Relaxed crystal structures

MgBeSe2 (P4/nmm), relaxed in r2SCAN+rVV10:
{"group": "P4/nmm", "origin": 2, "cell": {"a": 4.094, "c": 10.604}, "sites": [["Mg", "2a", 0.75, 0.25, 0], ["Be", "2b", 0.75, 0.25, 0.5], ["Se", "2c", 0.25, 0.25, 0.1414], ["Se", "2c", 0.25, 0.25, 0.6083]]}

MgBeSe2 (P2/m), relaxed in r2SCAN+rVV10:
{"group": "P2/m", "cell": {"a": 6.676, "b": 3.725, "c": 6.151, "beta": 88.64}, "sites": [["Mg", "1a", 0, 0, 0], ["Mg", "1e", 0.5, 0.5, 0], ["Se", "2m", 0.6694, 0, 0.2609], ["Se", "2n", 0.1528, 0.5, 0.2589], ["Be", "2n", 0.8289, 0.5, 0.3842]]}

MgBeSe2 (P3m1), relaxed in r2SCAN+rVV10:
{"group": "P3m1", "cell": {"a": 3.749, "c": 123.003}, "sites": [["Se", "1a", 0, 0, 0], ["Se", "1b", "1/3", "2/3", 0.0257], ["Se", "1c", "2/3", "1/3", 0.0517], ["Se", "1a", 0, 0, 0.0777], ["Se", "1b", "1/3", "2/3", 0.1037], ["Se", "1c", "2/3", "1/3", 0.1297], ["Se", "1a", 0, 0, 0.1557], ["Se", "1b", "1/3", "2/3", 0.1817], ["Se", "1c", "2/3", "1/3", 0.2077], ["Se", "1a", 0, 0, 0.2337], ["Se", "1b", "1/3", "2/3", 0.2597], ["Se", "1c", "2/3", "1/3", 0.2857], ["Se", "1a", 0, 0, 0.3117], ["Se", "1b", "1/3", "2/3", 0.3377], ["Se", "1c", "2/3", "1/3", 0.3637], ["Se", "1a", 0, 0, 0.3897], ["Se", "1b", "1/3", "2/3", 0.4157], ["Se", "1c", "2/3", "1/3", 0.4417], ["Se", "1a", 0, 0, 0.4678], ["Se", "1b", "1/3", "2/3", 0.4941], ["Se", "1c", "2/3", "1/3", 0.5217], ["Se", "1b", "1/3", "2/3", 0.5465], ["Se", "1a", 0, 0, 0.5703], ["Se", "1c", "2/3", "1/3", 0.5942], ["Se", "1b", "1/3", "2/3", 0.6181], ["Se", "1a", 0, 0, 0.642], ["Se", "1c", "2/3", "1/3", 0.6658], ["Se", "1b", "1/3", "2/3", 0.6897], ["Se", "1a", 0, 0, 0.7136], ["Se", "1c", "2/3", "1/3", 0.7375], ["Se", "1b", "1/3", "2/3", 0.7613], ["Se", "1a", 0, 0, 0.7852], ["Se", "1c", "2/3", "1/3", 0.8091], ["Se", "1b", "1/3", "2/3", 0.833], ["Se", "1a", 0, 0, 0.8569], ["Se", "1c", "2/3", "1/3", 0.8807], ["Se", "1b", "1/3", "2/3", 0.9046], ["Se", "1a", 0, 0, 0.9285], ["Se", "1c", "2/3", "1/3", 0.9524], ["Se", "1b", "1/3", "2/3", 0.9763], ["Mg", "1c", "2/3", "1/3", 0.0121], ["Mg", "1a", 0, 0, 0.0384], ["Mg", "1b", "1/3", "2/3", 0.0644], ["Mg", "1c", "2/3", "1/3", 0.0904], ["Mg", "1a", 0, 0, 0.1164], ["Mg", "1b", "1/3", "2/3", 0.1424], ["Mg", "1c", "2/3", "1/3", 0.1684], ["Mg", "1a", 0, 0, 0.1944], ["Mg", "1b", "1/3", "2/3", 0.2204], ["Mg", "1c", "2/3", "1/3", 0.2464], ["Mg", "1a", 0, 0, 0.2724], ["Mg", "1b", "1/3", "2/3", 0.2984], ["Mg", "1c", "2/3", "1/3", 0.3244], ["Mg", "1a", 0, 0, 0.3504], ["Mg", "1b", "1/3", "2/3", 0.3764], ["Mg", "1c", "2/3", "1/3", 0.4024], ["Mg", "1a", 0, 0, 0.4284], ["Mg", "1b", "1/3", "2/3", 0.4543], ["Mg", "1c", "2/3", "1/3", 0.4802], ["Mg", "1a", 0, 0, 0.506], ["Be", "1b", "1/3", "2/3", 0.5287], ["Be", "1a", 0, 0, 0.5524], ["Be", "1c", "2/3", "1/3", 0.5762], ["Be", "1b", "1/3", "2/3", 0.6001], ["Be", "1a", 0, 0, 0.624], ["Be", "1c", "2/3", "1/3", 0.6478], ["Be", "1b", "1/3", "2/3", 0.6717], ["Be", "1a", 0, 0, 0.6956], ["Be", "1c", "2/3", "1/3", 0.7195], ["Be", "1b", "1/3", "2/3", 0.7433], ["Be", "1a", 0, 0, 0.7672], ["Be", "1c", "2/3", "1/3", 0.7911], ["Be", "1b", "1/3", "2/3", 0.815], ["Be", "1a", 0, 0, 0.8389], ["Be", "1c", "2/3", "1/3", 0.8627], ["Be", "1b", "1/3", "2/3", 0.8866], ["Be", "1a", 0, 0, 0.9105], ["Be", "1c", "2/3", "1/3", 0.9344], ["Be", "1b", "1/3", "2/3", 0.9583], ["Be", "1a", 0, 0, 0.9822]]}

MgBeSe2 (Pmn21), relaxed in r2SCAN+rVV10:
{"group": "Pmn2_1", "cell": {"a": 3.74, "b": 75.919, "c": 5.336}, "sites": [["Se", "2a", 0, -0.0118, 0.0504], ["Se", "2a", 0, 0.0355, 0.0504], ["Se", "2a", 0, -0.0591, 0.0504], ["Se", "2a", 0, 0.0828, 0.0504], ["Se", "2a", 0, -0.1064, 0.0504], ["Se", "2a", 0, 0.1301, 0.0504], ["Se", "2a", 0, -0.1537, 0.0504], ["Se", "2a", 0, 0.1773, 0.0503], ["Se", "2a", 0, -0.2011, 0.052], ["Se", "2a", 0, 0.224, 0.0556], ["Se", "2a", 0, -0.2492, 0], ["Se", "2a", 0, -0.2808, 0.4444], ["Se", "2a", 0, 0.3066, 0.4427], ["Se", "2a", 0, -0.3324, 0.442], ["Se", "2a", 0, 0.3582, 0.4421], ["Se", "2a", 0, -0.3839, 0.4421], ["Se", "2a", 0, 0.4098, 0.4421], ["Se", "2a", 0, -0.4355, 0.4421], ["Se", "2a", 0, 0.4613, 0.4421], ["Se", "2a", 0, -0.4871, 0.4421], ["Be", "2a", 0, 0.0118, 0.7972], ["Be", "2a", 0, -0.0355, 0.7972], ["Be", "2a", 0, 0.0591, 0.7972], ["Be", "2a", 0, -0.0828, 0.7972], ["Be", "2a", 0, 0.1064, 0.7973], ["Be", "2a", 0, -0.1301, 0.7972], ["Be", "2a", 0, 0.1537, 0.7973], ["Be", "2a", 0, -0.1774, 0.7972], ["Be", "2a", 0, 0.2009, 0.7945], ["Be", "2a", 0, -0.2241, 0.7892], ["Mg", "2a", 0, 0.2534, 0.8238], ["Mg", "2a", 0, -0.2822, -0.0688], ["Mg", "2a", 0, 0.306, -0.0582], ["Mg", "2a", 0, -0.3327, -0.058], ["Mg", "2a", 0, 0.358, -0.0579], ["Mg", "2a", 0, -0.384, -0.0579], ["Mg", "2a", 0, 0.4097, -0.0579], ["Mg", "2a", 0, -0.4356, -0.0578], ["Mg", "2a", 0, 0.4613, -0.0578], ["Mg", "2a", 0, -0.4871, -0.0578]]}

MgBeSe2 (P-421m), relaxed in r2SCAN+rVV10:
{"group": "P-42_1m", "cell": {"a": 5.342, "c": 52.576}, "sites": [["Mg", "4e", 0.2227, 0.7227, 0.2643], ["Mg", "4e", 0.239, 0.739, 0.684], ["Mg", "4e", 0.2462, 0.7462, 0.3688], ["Mg", "4e", 0.2493, 0.7493, 0.4738], ["Mg", "4e", 0.2485, 0.7485, 0.5788], ["Be", "2a", 0, 0, 0], ["Be", "2c", 0, 0.5, 0.0474], ["Be", "2c", 0, 0.5, 0.1422], ["Be", "2c", 0, 0.5, 0.7692], ["Be", "2c", 0, 0.5, 0.8576], ["Be", "2c", 0, 0.5, 0.9526], ["Be", "4d", 0, 0, 0.0949], ["Be", "4d", 0, 0, 0.1898], ["Se", "4e", 0.2303, 0.7303, 0.7362], ["Se", "4e", 0.2409, 0.7409, 0.3163], ["Se", "4e", 0.2452, 0.7452, 0.2134], ["Se", "4e", 0.2468, 0.7468, 0.6313], ["Se", "4e", 0.2487, 0.7487, 0.4213], ["Se", "4e", 0.2494, 0.7494, 0.5263], ["Se", "4e", 0.25, 0.75, 0.0237], ["Se", "4e", 0.2502, 0.7502, 0.1186], ["Se", "4e", 0.2501, 0.7501, 0.9289], ["Se", "4e", 0.2509, 0.7509, 0.834]]}

MgSe (P63mc), no spin, relaxed in r2SCAN+rVV10:
{"group": "P6_3mc", "cell": {"a": 4.209, "c": 6.793}, "sites": [["Mg", "2b", "1/3", "2/3", 0], ["Se", "2b", "1/3", "2/3", 0.3786]]}

MgBeSe2 (Pmn21), relaxed in r2SCAN+rVV10:
{"group": "Pmn2_1", "cell": {"a": 3.734, "b": 30.187, "c": 5.342}, "sites": [["Mg", "2a", 0, 0.0337, 0], ["Mg", "2a", 0, 0.1647, 0.0026], ["Mg", "2a", 0, 0.7769, 0.0015], ["Mg", "2a", 0, 0.9043, -0.0002], ["Be", "2a", 0, 0.3512, 0.67], ["Be", "2a", 0, 0.4703, 0.6688], ["Be", "2a", 0, 0.5892, 0.6698], ["Be", "2a", 0, 0.7067, 0.6616], ["Se", "2a", 0, 0.0316, 0.5], ["Se", "2a", 0, 0.1608, 0.5005], ["Se", "2a", 0, 0.2922, 0.4205], ["Se", "2a", 0, 0.4108, 0.416], ["Se", "2a", 0, 0.5298, 0.4159], ["Se", "2a", 0, 0.6484, 0.4129], ["Se", "2a", 0, 0.773, 0.488], ["Se", "2a", 0, 0.9017, 0.4998]]}
